Relaxed surfaces of OClRb3 (Pnma)

Miller indices refer to the conventional cell with roughly a = 7.5 Å, b = 10.5 Å, c = 7.3 Å. A slab's termination, or an adsorbate's site, needn't be the most stable one. Unless it was free, the lattice is the bulk crystal's, which may come from another functional.

A (121) slab (12 Cl, 12 O and 36 Rb atoms), relaxed in r2SCAN+rVV10:
60
Lattice="10.6589 0 0 -0.4996 15.0875 0 0 0 26.7803" pbc="T T F"
Rb 2.387 14.647 8.233
Rb 7.826 4.346 8.323
Rb 2.455 7.167 8.298
Rb 8.135 11.921 8.477
Rb 5.339 9.383 8.906
Rb 0.232 2.511 9.473
Cl -0.193 5.896 9.546
O 2.835 1.64 9.611
Cl 5.241 5.979 9.56
Cl 5.342 13.28 9.633
O 8.151 2.24 9.676
O 2.732 9.269 9.674
Rb 5.558 1.486 9.806
O 7.853 9.846 9.877
Cl 0.066 13.137 9.901
Rb -0.043 9.466 10.099
Rb 2.81 11.68 10.999
Rb 7.754 7.355 11.123
Rb 8.198 14.95 11.051
Rb 3.126 3.996 11.169
Rb 2.452 0.331 11.929
Rb 3.258 7.896 11.94
Rb 6.852 11.259 11.897
Rb 7.827 3.412 12.07
Rb 0.133 5.772 12.812
Cl 0.066 2.283 12.867
Rb -0.13 12.435 13.201
Cl 5.057 2.147 13.303
O 2.79 5.695 13.39
O 8.119 5.695 13.39
O 2.54 13.239 13.39
O 7.869 13.239 13.39
Cl 0.522 9.244 13.477
Rb 5.209 14.044 13.579
Cl 5.513 9.108 13.913
Rb 5.447 5.619 13.968
Rb 8.411 7.979 14.711
Rb 2.321 3.495 14.841
Rb 9.386 0.132 14.883
Rb 3.127 11.06 14.851
Rb 2.453 7.395 15.612
Rb 8.485 4.036 15.658
Rb 7.541 11.528 15.729
Rb 2.27 14.798 15.781
Rb 5.622 1.925 16.682
O 8.385 1.545 16.903
Cl 5.013 13.342 16.879
Rb 0.021 9.905 16.974
O 2.847 2.122 17.106
O 8.087 9.151 17.104
Cl -0.263 13.198 17.148
Cl 0.338 5.412 17.221
Cl 5.772 5.495 17.235
O 2.744 9.751 17.17
Rb 5.347 8.879 17.307
Rb 0.24 2.008 17.874
Rb 7.603 14.558 18.304
Rb 3.125 4.224 18.482
Rb 8.412 7.045 18.457
Rb 2.692 11.831 18.547

A (121) slab (20 Cl, 20 O and 60 Rb atoms), relaxed in r2SCAN+rVV10:
100
Lattice="10.6589 0 0 -0.4996 15.0875 0 0 0 34.324" pbc="T T F"
Rb 7.846 4.369 8.268
Rb 2.536 7.052 8.318
Rb 2.408 14.608 8.316
Rb 8.102 12.024 8.439
Rb 5.38 9.342 8.856
Rb 0.254 2.55 9.506
Cl 10.452 5.915 9.48
O 2.777 9.187 9.631
O 2.831 1.627 9.666
O 8.181 2.302 9.676
Cl 5.338 5.942 9.677
Cl 5.315 13.32 9.727
Rb 5.581 1.536 9.785
O 7.879 9.896 9.761
Rb -0.013 9.489 9.923
Cl 0.056 13.114 9.936
Rb 2.783 11.581 11.05
Rb 8.244 15.027 11.098
Rb 3.184 3.971 11.225
Rb 7.819 7.485 11.178
Rb 7.007 11.304 11.84
Rb 3.315 7.888 11.923
Rb 2.389 0.32 11.955
Rb 7.854 3.57 12.016
Rb 0.186 5.802 12.7
Cl 0.044 2.316 13.04
Cl 5.131 2.153 13.211
Cl 0.515 9.305 13.312
Rb -0.146 12.518 13.283
O 7.862 13.373 13.343
O 2.832 5.665 13.398
O 8.215 5.829 13.427
O 2.546 13.178 13.365
Rb 5.157 14.021 13.36
Cl 5.605 9.186 13.813
Rb 5.523 5.698 13.996
Rb 8.505 8.1 14.839
Rb 3.173 11.05 14.944
Rb 9.005 0.322 15.033
Rb 2.414 3.508 14.976
Rb 2.228 7.402 15.464
Rb 8.77 4.215 15.631
Rb 7.523 11.739 15.625
Rb 2.239 14.722 15.672
Rb 5.694 1.977 16.447
Cl 5.057 13.531 16.841
Cl -0.434 13.44 17.034
Rb 5.468 8.756 17.149
O 3.039 1.939 17.162
O 8.369 1.939 17.162
O 2.79 9.482 17.162
O 8.119 9.482 17.162
Rb 0.111 10.209 17.175
Cl 6.013 5.525 17.29
Cl 0.522 5.434 17.483
Rb 0.385 1.901 17.877
Rb 3.34 4.243 18.652
Rb 8.715 7.226 18.699
Rb 7.468 14.75 18.693
Rb 3.352 11.562 18.86
Rb 3.665 0.369 19.348
Rb 7.733 3.555 19.291
Rb 2.406 7.915 19.38
Rb 7.733 10.865 19.485
Rb 0.057 13.267 20.328
Cl -0.026 9.779 20.511
O 8.023 13.136 20.897
O 2.747 13.3 20.926
Rb 0.422 4.943 20.964
O 8.376 5.592 20.981
O 3.033 5.786 20.959
Rb 5.725 6.447 21.041
Cl 5.064 9.66 21.012
Cl 0.948 1.725 21.113
Cl 6.035 1.561 21.284
Rb 5.393 13.163 21.624
Rb 8.884 0.308 22.308
Rb 3.69 3.557 22.369
Rb 2.264 11.077 22.401
Rb 9.231 7.661 22.484
Rb 8.419 11.48 23.146
Rb 2.395 14.993 23.099
Rb 7.994 3.938 23.226
Rb 2.797 7.384 23.274
Cl 5.523 5.851 24.388
Rb 5.592 9.475 24.401
Rb 0.498 2.341 24.539
O 8.557 1.575 24.648
Cl 0.264 5.645 24.597
O 8.359 9.069 24.563
Cl 0.241 13.023 24.647
O 3.248 2.251 24.658
O 2.802 9.778 24.693
Rb 5.825 1.327 24.818
Cl 5.786 13.05 24.844
Rb 0.199 9.622 25.468
Rb 8.136 6.94 25.885
Rb 3.171 4.357 26.008
Rb 3.043 11.913 26.006
Rb 8.392 14.596 26.056

A (101) slab (8 Cl, 8 O and 24 Rb atoms), relaxed in r2SCAN+rVV10 with the first 20 atoms held:
40
Lattice="10.6898 0 0 0 10.6589 0 0 0 24.86" pbc="T T F"
Cl 8.017 5.078 10.721
Cl 8.017 10.603 10.926
Rb 0.451 6.958 11.142
Rb 4.894 6.958 11.142
Rb 5.796 2.701 11.165
Rb 10.239 2.701 11.165
Cl 2.672 9.715 11.381
Cl 2.672 4.582 11.586
Rb 2.672 1.758 13.274
Rb 5.796 10.048 13.279
Rb 10.239 10.048 13.279
Rb 8.017 6.842 13.508
O 0 2.04 13.815
O 5.345 2.04 13.815
O 0 7.37 13.815
O 5.345 7.37 13.815
Rb 2.672 7.898 14.123
Rb 8.017 2.322 14.357
Rb 0.451 4.692 14.352
Rb 4.894 4.692 14.352
Rb 2.672 7.611 7.716
Rb 8.017 1.689 8.042
Rb 5.9 4.949 7.979
Rb 10.134 4.949 7.979
O 0.074 7.539 8.541
O 5.271 7.539 8.541
O 5.383 2.325 8.562
O 10.651 2.325 8.562
Rb 2.672 2.816 8.646
Rb 8.017 7.92 8.876
Rb 0.29 10.267 9.055
Rb 5.055 10.267 9.055
Cl 8.017 10.048 15.905
Cl 8.017 5.1 16.179
Rb 0.38 1.617 16.396
Rb 4.965 1.617 16.396
Rb 5.728 7.702 16.374
Rb 10.307 7.702 16.374
Cl 2.672 9.984 16.443
Cl 2.672 3.984 16.531

A (100) slab (8 Cl, 8 O and 24 Rb atoms), relaxed in r2SCAN+rVV10:
40
Lattice="7.3582 0 0 0 10.6898 0 0 0 30.5634" pbc="T T F"
Rb 5.013 5.459 8.334
Rb 5.013 10.576 8.334
Rb 0.644 8.017 9.032
Rb 0.035 2.672 9.458
O 7.195 5.469 9.548
O 7.195 10.566 9.548
Cl 3.928 2.672 9.637
Cl 3.813 8.017 9.951
Rb 2.153 0.27 11.042
Rb 2.153 5.075 11.042
Rb 5.923 5.754 11.94
Rb 5.923 10.281 11.94
Cl 0.176 2.672 12.774
Rb 3.014 8.017 13.207
Rb 4.163 2.672 13.258
O 3.611 5.382 13.344
O 3.611 10.653 13.344
Cl 7.182 8.017 13.978
Rb 1.415 0.46 14.901
Rb 1.415 4.885 14.901
Rb 5.094 5.805 15.663
Rb 5.094 10.23 15.663
Cl 3.503 2.672 16.585
O 7.29 0.037 17.22
O 7.29 5.308 17.22
Rb 0.484 8.017 17.305
Rb 6.693 2.672 17.357
Cl 3.855 8.017 17.789
Rb 2.243 0.409 18.623
Rb 2.243 4.936 18.623
Rb 5.832 5.615 19.522
Rb 5.832 10.42 19.522
Cl 0.134 2.672 20.612
Cl 0.249 8.017 20.926
O 3.516 0.124 21.015
O 3.516 5.221 21.015
Rb 3.714 8.017 21.105
Rb 4.323 2.672 21.532
Rb 1.334 0.114 22.23
Rb 1.334 5.231 22.23

A (001) slab (8 Cl, 8 O and 24 Rb atoms), relaxed in r2SCAN+rVV10:
40
Lattice="7.7116 0 0 0 10.6898 0 0 0 29.8591" pbc="T T F"
Rb 6.314 5.413 8.191
Rb 6.314 10.622 8.191
Rb 3.302 8.017 9.114
Cl 0.121 2.672 9.252
Rb 3.629 2.672 9.262
O 4.122 5.425 9.413
O 4.122 10.609 9.413
Cl 7.608 8.017 9.795
Rb 1.686 0.04 10.865
Rb 1.686 5.305 10.865
Rb 5.395 5.739 11.741
Rb 5.395 10.296 11.741
Rb 7.227 2.672 12.476
Cl 3.853 2.672 12.609
O 0.039 0.086 13.114
O 0.039 5.259 13.114
Cl 3.458 8.017 13.057
Rb 0.193 8.017 13.378
Rb 2.429 0.34 14.433
Rb 2.429 5.005 14.433
Rb 6.285 0.34 15.427
Rb 6.285 5.005 15.427
Rb 4.049 8.017 16.481
O 3.894 0.086 16.745
O 3.894 5.259 16.745
Cl 7.314 8.017 16.802
Cl 7.709 2.672 17.25
Rb 3.371 2.672 17.383
Rb 1.539 5.739 18.118
Rb 1.539 10.296 18.118
Rb 5.542 0.04 18.994
Rb 5.542 5.305 18.994
Cl 3.752 8.017 20.064
O 0.266 5.425 20.446
O 0.266 10.609 20.446
Cl 3.976 2.672 20.607
Rb 7.485 2.672 20.597
Rb 7.158 8.017 20.746
Rb 2.459 5.413 21.668
Rb 2.459 10.622 21.668

A (001) slab (12 Cl, 12 O and 36 Rb atoms), relaxed in r2SCAN+rVV10:
60
Lattice="7.7116 0 0 0 10.6898 0 0 0 37.2174" pbc="T T F"
Rb 6.283 5.396 8.189
Rb 6.283 10.639 8.189
Rb 3.295 8.017 9.136
Cl 0.083 2.672 9.303
Rb 3.559 2.672 9.263
O 4.089 5.406 9.407
O 4.089 10.629 9.407
Cl 7.566 8.017 9.78
Rb 1.667 0.009 10.891
Rb 1.667 5.336 10.891
Rb 5.35 5.689 11.732
Rb 5.35 10.345 11.732
Rb 7.214 2.672 12.517
Cl 3.85 2.672 12.671
Cl 3.361 8.017 12.843
O 0.001 0.073 13.129
O 0.001 5.272 13.129
Rb 0.16 8.017 13.292
Rb 2.307 0.477 14.544
Rb 2.307 4.868 14.544
Rb 6.342 0.309 15.447
Rb 6.342 5.036 15.447
Rb 4.054 8.017 16.049
Cl 0.532 2.672 16.685
O 3.932 5.362 16.766
Cl 7.335 8.017 16.778
O 3.932 10.673 16.766
Rb 3.754 2.672 17.335
Rb 1.629 5.838 18.23
Rb 1.629 10.196 18.23
Rb 5.484 5.838 18.988
Rb 5.484 10.196 18.988
Rb 7.61 2.672 19.882
Cl 3.479 8.017 20.439
Cl 4.388 2.672 20.533
O 0.076 5.362 20.452
O 0.076 10.673 20.452
Rb 0.199 8.017 21.169
Rb 2.486 0.309 21.77
Rb 2.486 5.036 21.77
Rb 6.163 0.477 22.673
Rb 6.163 4.868 22.673
Rb 4.015 8.017 23.925
O 3.857 0.073 24.088
O 3.857 5.272 24.088
Cl 7.216 8.017 24.374
Cl 7.706 2.672 24.547
Rb 3.358 2.672 24.7
Rb 1.495 5.689 25.485
Rb 1.495 10.345 25.485
Rb 5.523 0.009 26.326
Rb 5.523 5.336 26.326
Cl 3.71 8.017 27.437
O 0.233 5.406 27.811
O 0.233 10.629 27.811
Cl 3.939 2.672 27.915
Rb 7.414 2.672 27.954
Rb 7.151 8.017 28.081
Rb 2.427 5.396 29.028
Rb 2.427 10.639 29.028

A (010) slab (4 Cl, 4 O and 12 Rb atoms), relaxed in r2SCAN+rVV10 with the first 10 atoms held:
20
Lattice="7.3582 0 0 0 7.7116 0 0 0 24.3681" pbc="T T F"
Cl 7.217 0.478 11.073
Rb 0.587 3.686 11.073
Cl 3.821 4.334 11.073
Rb 3.092 7.542 11.073
Rb 5.14 2.308 13.295
Rb 5.897 6.164 13.295
O 3.679 0 13.746
O 0 3.856 13.746
Rb 1.461 1.548 14.196
Rb 2.218 5.404 14.196
Rb 1.351 1.545 7.873
Rb 2.328 5.401 7.873
O 3.559 0.088 8.457
O 0.12 3.944 8.457
Rb 5.217 2.263 8.82
Rb 5.821 6.119 8.82
Cl 3.712 3.374 16.176
Cl 7.325 7.23 16.176
Rb 4.091 0.122 16.33
Rb 6.946 3.978 16.33

A (121) slab (12 Cl, 12 O and 36 Rb atoms), relaxed in r2SCAN+rVV10 with the first 22 atoms held:
60
Lattice="10.6589 0 0 -0.4996 15.0875 0 0 0 27.6509" pbc="T T F"
Rb 3.318 11.593 11.722
Rb 3.701 0.388 12.249
Rb 7.841 3.615 12.157
Rb 2.378 7.915 12.266
Rb 7.837 10.993 12.323
Rb 0.111 13.328 13.127
Cl 0.001 9.803 13.519
Cl 5.135 9.658 13.664
O 3.039 5.726 13.825
O 8.369 5.726 13.825
Rb 5.691 6.423 13.764
O 2.79 13.269 13.825
O 8.119 13.269 13.825
Rb 0.388 5.028 13.887
Cl 0.943 1.793 13.987
Cl 6.077 1.648 14.132
Rb 5.468 13.21 14.523
Rb 8.901 0.458 15.327
Rb 3.701 3.536 15.385
Rb 2.378 11.063 15.402
Rb 8.897 7.836 15.494
Rb 2.262 14.946 15.929
Rb 8.405 0.193 8.19
Rb 7.538 11.473 8.546
Rb 8.566 4.508 8.702
Rb 2.274 14.444 8.818
Rb 5.405 2.282 9.343
O 8.292 2.146 9.726
Rb 0.222 9.754 9.687
Cl 5.372 13.819 9.673
Rb 5.178 8.652 9.775
Cl 9.96 13.457 9.831
O 2.958 1.59 10.015
O 7.891 9.59 10.049
O 2.738 9.55 10.236
Cl 5.921 5.451 10.319
Rb 0.403 2.044 10.579
Cl 0.24 5.392 10.592
Rb 3.12 4.254 11.511
Rb 8.549 7.402 11.575
Rb 7.535 14.981 11.804
Rb 8.704 11.557 15.847
Rb 8.188 4.049 16.076
Rb 2.959 7.197 16.14
Cl 5.838 6.059 17.059
Rb 5.676 9.407 17.072
Cl 0.157 6.001 17.332
O 3.341 1.902 17.415
O 8.847 1.862 17.602
O 3.121 9.861 17.636
Cl 6.278 13.081 17.82
Rb 0.901 2.799 17.876
O 8.446 9.305 17.925
Rb 5.857 1.697 17.964
Cl 0.208 12.72 17.978
Rb 0.673 9.169 18.308
Rb 3.306 12.094 18.833
Rb 8.172 6.943 18.949
Rb 8.7 15.066 19.105
Rb 8.333 11.258 19.461

A (120) slab (12 Cl, 12 O and 36 Rb atoms), relaxed in r2SCAN+rVV10 with the first 22 atoms held:
60
Lattice="7.3582 0 0 0 18.7655 0 0 0 28.7705" pbc="T T F"
Rb 5.897 8.616 12.035
Rb 2.218 7.478 12.343
Rb 5.897 17.485 12.776
Cl 3.537 4.547 13.014
Rb 0.587 14.183 13.19
O 3.679 0.249 13.287
O 3.679 9.631 13.287
Rb 6.771 5.08 13.384
Cl 3.821 14.716 13.56
Rb 1.461 1.778 13.798
Rb 5.14 11.785 14.231
Rb 1.461 10.647 14.539
Rb 5.14 1.889 14.972
Cl 0.142 7.716 15.211
Rb 3.092 17.352 15.387
O 0 3.418 15.483
O 0 12.8 15.483
Rb 4.266 8.249 15.58
Cl 7.217 17.885 15.756
Rb 2.218 4.947 15.995
Rb 5.897 14.954 16.428
Rb 2.218 13.816 16.736
Rb 3.486 1.76 7.265
Rb 5.205 11.259 8.245
Cl 3.659 17.596 8.76
O 3.532 3.421 9.018
Rb 0.602 7.99 8.964
Rb 1.716 14.485 9.033
Rb 6.951 17.567 9.078
O 3.632 12.828 9.219
Cl 3.858 8.446 9.28
Rb 4.935 5.438 9.877
Rb 1.333 4.113 10.222
Rb 5.21 14.364 10.637
O 0.053 6.511 10.921
Cl 0.029 1.248 11.029
Rb 4.168 1.751 11.046
O 0.074 15.9 10.962
Rb 2.9 11.085 11.057
Cl 7.021 11.506 11.229
Rb 2.272 17.361 11.652
Rb 5.951 5.071 17.119
Cl 3.342 10.926 17.542
Rb 0.488 1.915 17.725
Cl 3.708 2.419 17.742
Rb 6.58 11.347 17.714
O 3.754 6.532 17.809
O 3.733 15.921 17.85
Rb 1.531 8.068 18.133
Rb 5.012 18.319 18.549
Rb 1.256 16.994 18.894
Cl 0.179 13.985 19.491
O 7.311 9.604 19.552
Rb 3.272 4.865 19.692
Rb 5.395 7.947 19.737
O 7.211 0.245 19.753
Rb 4.281 14.442 19.807
Cl 7.338 4.836 20.01
Rb 1.526 11.172 20.526
Rb 7.165 1.907 21.505

A (112) slab (16 Cl, 16 O and 48 Rb atoms), relaxed in r2SCAN+rVV10 with the first 29 atoms held:
80
Lattice="13.181 0 0 -4.1577 14.512 0 0 0 28.4974" pbc="T T F"
Rb 8.306 5.858 11.922
Cl 0.368 9.902 11.952
Rb -1.539 13.037 11.967
Cl 1.887 1.977 12.345
Rb 0.985 6.696 12.307
Rb 5.783 12.966 12.887
O 10.925 1.036 13.064
O 8.846 8.292 13.064
Rb 11.91 3.617 13.24
Cl 6.782 0.094 13.782
Rb 3.527 9.887 13.82
Rb 6.05 3.546 14.16
Cl 4.143 6.681 14.175
Rb 9.386 10.726 14.205
Rb 0.011 0.104 14.292
Rb 10.914 7.123 14.432
O 0 5.596 14.649
O -2.079 12.852 14.649
Rb 2.267 4.07 14.866
Rb -0.011 11.088 15.006
Rb 3.795 0.467 15.093
Cl 9.038 4.511 15.123
Rb 7.131 7.647 15.138
Rb 9.654 1.306 15.478
Cl 6.399 11.099 15.517
Rb 1.271 7.576 16.058
O 4.335 2.901 16.235
O 2.256 10.157 16.235
Rb 3.24 12.738 16.411
Rb 9.43 8.419 7.266
Rb 11.407 2.419 7.595
Rb -1.987 14.355 8.177
O 0.41 1.734 8.461
O -1.697 8.882 8.504
Rb -0.243 6.686 8.717
Rb -0.152 11.006 8.789
Cl 9.034 0.581 9.082
Rb 7.595 3.854 9.053
Cl 7.058 7.291 9.169
Rb 5.811 12.018 9.297
Rb 1.849 3.654 9.516
Rb 2.979 8.898 9.898
O 0.004 13.537 9.856
O 2.16 6.367 10.003
Cl 10.742 4.455 10.19
Rb 12.324 0.839 10.686
Rb 4.642 5.752 10.945
Rb 10.442 9.193 10.941
Rb 4.894 1.412 11.005
Rb 2.335 12.712 11.009
Cl 8.552 12.038 11.094
O 4.481 10.935 11.229
O 6.452 3.72 11.352
Rb 6.731 9.356 11.711
Rb 8.764 2.076 11.9
Rb -1.157 4.299 16.738
Cl -1.57 9.052 17.111
Cl 0.08 1.332 17.297
Rb 4.64 5.431 17.273
Rb 6.627 1.968 17.36
Rb 4.559 9.258 17.509
Rb -2.567 12.635 17.588
O 6.541 7.347 17.923
Rb 6.861 13.272 17.868
O 8.852 0.504 17.982
Rb 8.463 9.389 17.98
Cl 0.621 13.7 18.142
Rb 8.337 5.249 18.359
Rb 3.148 2.148 18.458
Rb 1.26 10.319 18.629
O 10.835 4.812 18.996
Cl 2.334 7.064 19.084
O 8.577 11.719 19.102
Rb 10.668 2.255 19.391
Rb -1.017 6.791 19.67
Cl 5.747 3.705 19.94
Cl 4.361 11.244 20.043
Rb 3.29 14.249 19.99
Rb 5.422 6.989 20.255
Rb 7.415 11.562 21.216
